Relaxed structures from a DFT study of SiH(NMe2)3 adsorbed on a free sheet of graphene

They can include metastable forms and reference structures, such as a clean host or a free molecule. Learned potentials proposed many of the starting structures, and made any amorphous part.

A slab (C56H19N3Si), relaxed in r2SCAN+rVV10 with the first atom held:
79
Lattice="12.2736 0 0 -6.1368 10.6293 0 0 0 21" pbc="T T F"
C 0 0 5.001
C 8.592 2.126 4.949
C 8.592 3.543 4.946
C -2.454 4.252 4.948
C 2.455 0 5.002
C 4.91 0 4.989
C 7.365 0.001 4.977
C 9.819 0 4.979
C 0 1.417 4.993
C 2.455 1.417 5
C 4.91 1.417 4.979
C 7.365 1.418 4.96
C 9.819 1.417 4.96
C -1.227 2.126 4.972
C 1.228 2.126 4.997
C 3.683 2.126 4.99
C 6.138 2.126 4.962
C -1.227 3.543 4.965
C 1.228 3.543 4.993
C 3.683 3.543 4.987
C 6.138 3.543 4.961
C 0 4.252 4.982
C 2.455 4.252 4.994
C 4.91 4.252 4.976
C 7.365 4.252 4.957
C -2.454 5.669 4.958
C 0 5.669 4.985
C 2.455 5.669 4.995
C 4.91 5.669 4.982
C 7.365 5.669 4.968
C -3.681 6.378 4.969
C -1.227 6.378 4.977
C 1.228 6.378 4.994
C 3.682 6.378 4.993
C 6.137 6.378 4.981
C -3.682 7.795 4.988
C -1.227 7.795 4.988
C 1.228 7.795 4.995
C 3.682 7.795 4.996
C 6.137 7.795 4.994
C -4.909 8.503 4.997
C -2.454 8.504 4.992
C 0 8.504 4.993
C 2.455 8.504 4.994
C 4.91 8.504 4.997
C -4.909 9.921 5.004
C -2.454 9.921 4.997
C 0.001 9.921 4.988
C 2.455 9.921 4.984
C 4.91 9.921 4.995
H 8.702 4.925 7.542
H 5.354 2.807 7.551
H 8.602 0.839 7.673
H 9.578 2.316 7.745
H 5.807 5.201 7.728
H -1.817 4.848 7.794
C -2.768 5.196 8.226
C 9.297 1.418 8.301
H -2.716 6.294 8.278
H 10.201 0.809 8.436
H 6.346 1.661 8.463
C 5.839 2.626 8.516
C 6.177 4.998 8.741
N 6.79 3.684 8.806
H 6.903 5.769 9
H 5.041 2.556 9.273
H 5.322 5.091 9.427
N 9.263 4.621 9.529
N 8.716 1.779 9.575
Si 8.134 3.371 9.839
H 1.481 10.621 9.899
H -0.985 4.486 10.14
C 8.36 0.641 10.391
C -1.949 4.895 10.475
H 9.241 0.023 10.605
H -1.82 5.976 10.613
H 7.94 0.973 11.341
H 7.834 3.406 11.299
H -2.181 4.457 11.446

A slab (C56H19N3Si), relaxed in r2SCAN+rVV10 with the first atom held:
79
Lattice="12.2736 0 0 -6.1368 10.6293 0 0 0 21" pbc="T T F"
C 0 0 5.001
C 2.455 0 5.015
C 4.909 0 5.032
C 7.364 0 5.046
C 9.819 0 5.033
C 0 1.417 4.995
C 2.455 1.417 5.006
C 4.909 1.417 5.027
C 7.364 1.417 5.043
C 9.819 1.417 5.03
C -1.227 2.126 5.012
C 1.227 2.126 4.995
C 3.682 2.126 5.013
C 6.137 2.126 5.037
C 8.592 2.126 5.04
C -1.227 3.543 5.018
C 1.227 3.543 4.998
C 3.682 3.543 5.012
C 6.137 3.543 5.037
C 8.592 3.543 5.042
C -2.455 4.252 5.036
C 0 4.252 5.009
C 2.455 4.251 5.011
C 4.909 4.252 5.027
C 7.364 4.252 5.044
C -2.455 5.669 5.042
C 0 5.669 5.027
C 2.455 5.669 5.027
C 4.909 5.669 5.036
C 7.364 5.669 5.045
C -3.682 6.378 5.045
C -1.227 6.377 5.039
C 1.227 6.377 5.033
C 3.682 6.377 5.037
C 6.137 6.377 5.042
C -3.682 7.795 5.04
C -1.227 7.795 5.044
C 1.227 7.795 5.044
C 3.682 7.795 5.041
C 6.137 7.795 5.036
C -4.91 8.504 5.031
C -2.455 8.503 5.04
C 0 8.503 5.046
C 2.455 8.503 5.045
C 4.909 8.504 5.035
C -4.91 9.921 5.013
C -2.455 9.921 5.03
C 0 9.921 5.044
C 2.455 9.921 5.044
C 4.91 9.921 5.022
H 1.244 0.767 7.594
H 4.564 2.949 7.592
H 1.25 4.84 7.711
H 4.172 0.548 7.792
H 0.29 3.354 7.816
H 11.764 0.814 7.858
C 0.45 0.483 8.285
H -5.719 10.015 8.34
C 0.572 4.26 8.358
H 3.539 4.079 8.487
H -0.335 4.862 8.505
C 4.07 3.128 8.553
C 3.792 0.751 8.802
N 3.145 2.05 8.851
H -3.052 10.593 9.065
H 4.862 3.227 9.312
H 4.646 0.687 9.493
N 0.691 1.066 9.584
N 1.18 3.917 9.624
Si 1.797 2.338 9.888
H 2.27 5.716 9.916
H 10.943 1.184 10.213
C 1.54 5.066 10.424
C -0.361 0.78 10.537
H 0.658 5.68 10.645
H 5.656 10.327 10.671
H 2.108 2.311 11.346
H 1.975 4.746 11.371
H -0.124 1.214 11.509

A slab (C56H19N3Si), relaxed in r2SCAN+rVV10 with the first atom held:
79
Lattice="12.2736 0 0 -6.1368 10.6293 0 0 0 21" pbc="T T F"
C 0 0 5.001
C 2.455 0 5.003
C 4.909 -0.001 5.023
C 7.364 -0.001 5.04
C 9.819 0 5.029
C 0 1.417 4.988
C 2.455 1.417 4.998
C 4.909 1.417 5.02
C 7.364 1.417 5.038
C 9.819 1.417 5.02
C -1.227 2.125 5
C 1.227 2.125 4.994
C 3.682 2.125 5.008
C 6.136 2.125 5.034
C 8.591 2.125 5.032
C -1.228 3.542 5.011
C 1.227 3.542 5.01
C 3.682 3.542 5.022
C 6.137 3.542 5.04
C 8.591 3.542 5.034
C -2.455 4.251 5.027
C 0 4.251 5.016
C 2.454 4.251 5.025
C 4.909 4.251 5.038
C 7.364 4.251 5.041
C -2.455 5.668 5.033
C 0 5.668 5.031
C 2.455 5.668 5.04
C 4.909 5.668 5.045
C 7.364 5.668 5.041
C -3.682 6.377 5.035
C -1.228 6.377 5.034
C 1.227 6.377 5.04
C 3.682 6.377 5.046
C 6.137 6.377 5.043
C -3.682 7.794 5.026
C -1.227 7.794 5.033
C 1.227 7.794 5.045
C 3.682 7.794 5.045
C 6.137 7.794 5.034
C -4.909 8.503 5.022
C -2.455 8.503 5.022
C 0 8.503 5.039
C 2.455 8.503 5.046
C 4.909 8.503 5.036
C -4.909 9.921 5.007
C -2.455 9.92 5.014
C 0 9.92 5.037
C 2.455 9.92 5.041
C 4.91 9.92 5.022
H -3.591 9.204 7.533
H -0.212 1.319 7.629
H 3.956 2.041 7.808
H 2.294 2.655 7.78
H -0.36 3.075 7.827
H 6.239 9.133 7.778
H 10.596 2.013 8.347
C -0.583 2.1 8.291
C 3.202 2.599 8.386
H 3.582 3.621 8.52
C -3.497 9.658 8.526
H -2.652 10.347 8.504
C 6.392 9.495 8.803
N -4.718 10.36 8.871
H 5.497 10.036 9.111
H -3.264 8.847 9.234
H 6.497 8.611 9.45
N 0.017 1.97 9.598
N 2.922 1.974 9.659
Si 1.464 1.105 9.911
H 4.88 1.266 10.061
H -0.184 3.999 10.184
C 4.081 1.872 10.516
C -0.43 2.985 10.53
H -1.518 2.936 10.663
H 4.502 2.863 10.725
H 1.478 0.804 11.37
H 3.809 1.412 11.467
H 0.036 2.84 11.505
